Relaxed structures: Fm-3m Al(110) on Pnma NdRhO3(001)

4 cells of Al(110) on 1 of NdRhO3(001), with [1-10] along [100]; the film is strained by +3.5% and −2.4% in the plane and +0.1% along its normal. The learned potential PET-MAD placed the film on the substrate, for up to three pairs of terminations. DFT then relaxed up to 6 Å on each side of the interface, with the rest of the substrate held and the rest of the film rigid, and the same atoms of each slab alone.

The interface (Al36Nd18O54Rh18), relaxed in r2SCAN+rVV10:
126
Lattice="5.8228 0 0 0 7.7688 0 0 0 50.4" pbc="T T F"
O 1.849 0.172 7.029
O 1.847 3.721 7.03
O 0.108 5.828 7.543
Nd 3.103 1.947 7.786
Nd 2.547 5.83 7.859
Rh 0.152 3.9 8.05
Rh 0.153 7.757 8.049
O 5.562 1.943 8.236
O 4.069 4.226 8.942
O 4.074 7.425 8.943
O 1.174 4.271 9.728
O 1.185 7.366 9.719
O 2.72 1.943 10.072
Nd 5.373 5.827 10.509
Rh 2.927 0.002 10.648
Rh 2.928 3.882 10.648
Nd 0.366 1.942 10.695
O 3.078 5.827 11.231
O 4.708 0.373 11.665
O 4.704 3.51 11.667
O 1.77 0.408 12.382
O 1.77 3.476 12.382
O 0.194 5.827 12.782
Nd 3.357 1.942 13.234
Rh 0 0 13.368
Rh 0 3.884 13.368
Nd 2.465 5.827 13.503
O 5.629 1.942 13.955
O 4.053 4.293 14.354
O 4.053 7.36 14.354
O 1.142 4.293 15.053
O 1.142 7.36 15.053
O 2.717 1.942 15.453
Nd 5.377 5.827 15.905
Rh 2.911 0 16.04
Rh 2.911 3.884 16.04
Nd 0.446 1.942 16.174
O 3.106 5.827 16.626
O 4.681 0.408 17.026
O 4.681 3.476 17.026
O 1.77 0.408 17.725
O 1.77 3.476 17.725
O 0.194 5.827 18.124
Nd 3.357 1.942 18.576
Rh 0 0 18.711
Rh 0 3.884 18.711
Nd 2.465 5.827 18.845
O 5.629 1.942 19.297
O 4.053 4.293 19.697
O 4.053 7.36 19.697
O 1.142 4.293 20.396
O 1.142 7.36 20.396
O 2.717 1.942 20.795
Nd 5.377 5.827 21.247
Rh 2.911 0 21.382
Rh 2.911 3.884 21.382
Nd 0.446 1.942 21.516
O 3.106 5.827 21.968
O 4.681 0.408 22.368
O 4.681 3.476 22.368
O 1.77 0.408 23.067
O 1.77 3.476 23.067
O 0.194 5.827 23.466
Nd 3.357 1.942 23.918
Rh 0 0 24.053
Rh 0 3.884 24.053
Nd 2.465 5.827 24.187
O 5.629 1.942 24.639
O 4.055 4.284 25.039
O 4.055 7.365 25.023
O 1.144 4.283 25.744
O 1.131 7.366 25.737
O 2.714 1.951 26.134
Nd 5.427 5.821 26.64
Rh 2.936 0.027 26.692
Rh 2.945 3.869 26.721
Nd 0.461 1.951 26.872
O 3.146 5.833 27.247
O 4.653 0.429 27.676
O 4.689 3.485 27.716
O 1.853 0.422 28.46
O 1.839 3.481 28.5
O 0.296 5.816 28.896
Nd 3.518 1.988 29.18
Nd 2.589 5.898 29.406
Rh 0.116 7.733 29.544
Rh 0.172 3.948 29.686
O 5.819 1.922 30.305
O 4.034 4.181 30.417
O 4.021 7.593 30.427
Al 0.81 0.903 31.609
Al 0.969 4.155 31.992
Al 3.776 0.181 32.117
Al 3.896 4.227 32.146
Al 2.413 2.236 33.365
Al 2.323 6.113 33.409
Al 5.364 6.147 33.436
Al 5.224 2.236 33.49
Al 0.938 0.325 34.778
Al 3.808 0.279 34.873
Al 0.931 4.16 34.854
Al 3.816 4.22 34.898
Al 2.369 2.248 36.277
Al 5.295 2.243 36.278
Al 2.352 6.144 36.287
Al 5.308 6.144 36.272
Al 0.92 0.321 37.691
Al 3.831 0.321 37.691
Al 0.92 4.205 37.691
Al 3.831 4.205 37.691
Al 2.377 2.261 39.117
Al 5.289 2.261 39.117
Al 2.377 6.145 39.117
Al 5.289 6.145 39.117
Al 0.921 0.319 40.492
Al 3.833 0.319 40.492
Al 0.921 4.203 40.492
Al 3.833 4.203 40.492
Al 2.378 2.261 41.958
Al 5.29 2.261 41.958
Al 2.378 6.145 41.958
Al 5.29 6.145 41.958
Al 0.923 0.32 43.276
Al 3.835 0.32 43.276
Al 0.923 4.204 43.276
Al 3.835 4.204 43.276

The strained slab of Fm-3m Al(110) alone (Al36), relaxed in r2SCAN+rVV10:
36
Lattice="5.8228 0 0 0 7.7688 0 0 0 25.6" pbc="T T F"
Al 0.928 0.298 7.178
Al 3.839 0.298 7.178
Al 0.928 4.183 7.178
Al 3.839 4.183 7.178
Al 2.384 2.24 8.472
Al 5.295 2.24 8.472
Al 2.384 6.125 8.472
Al 5.295 6.125 8.472
Al 0.927 0.298 9.938
Al 3.839 0.298 9.938
Al 0.927 4.183 9.938
Al 3.839 4.183 9.938
Al 2.383 2.241 11.339
Al 5.295 2.241 11.339
Al 2.383 6.125 11.339
Al 5.295 6.125 11.339
Al 0.927 0.298 12.794
Al 3.838 0.298 12.794
Al 0.927 4.183 12.794
Al 3.838 4.183 12.794
Al 2.385 2.238 14.22
Al 5.296 2.238 14.22
Al 2.385 6.122 14.22
Al 5.296 6.122 14.22
Al 0.928 0.296 15.595
Al 3.84 0.296 15.595
Al 0.928 4.181 15.595
Al 3.84 4.181 15.595
Al 2.385 2.238 17.061
Al 5.297 2.238 17.061
Al 2.385 6.123 17.061
Al 5.297 6.123 17.061
Al 0.93 0.297 18.379
Al 3.842 0.297 18.379
Al 0.93 4.182 18.379
Al 3.842 4.182 18.379
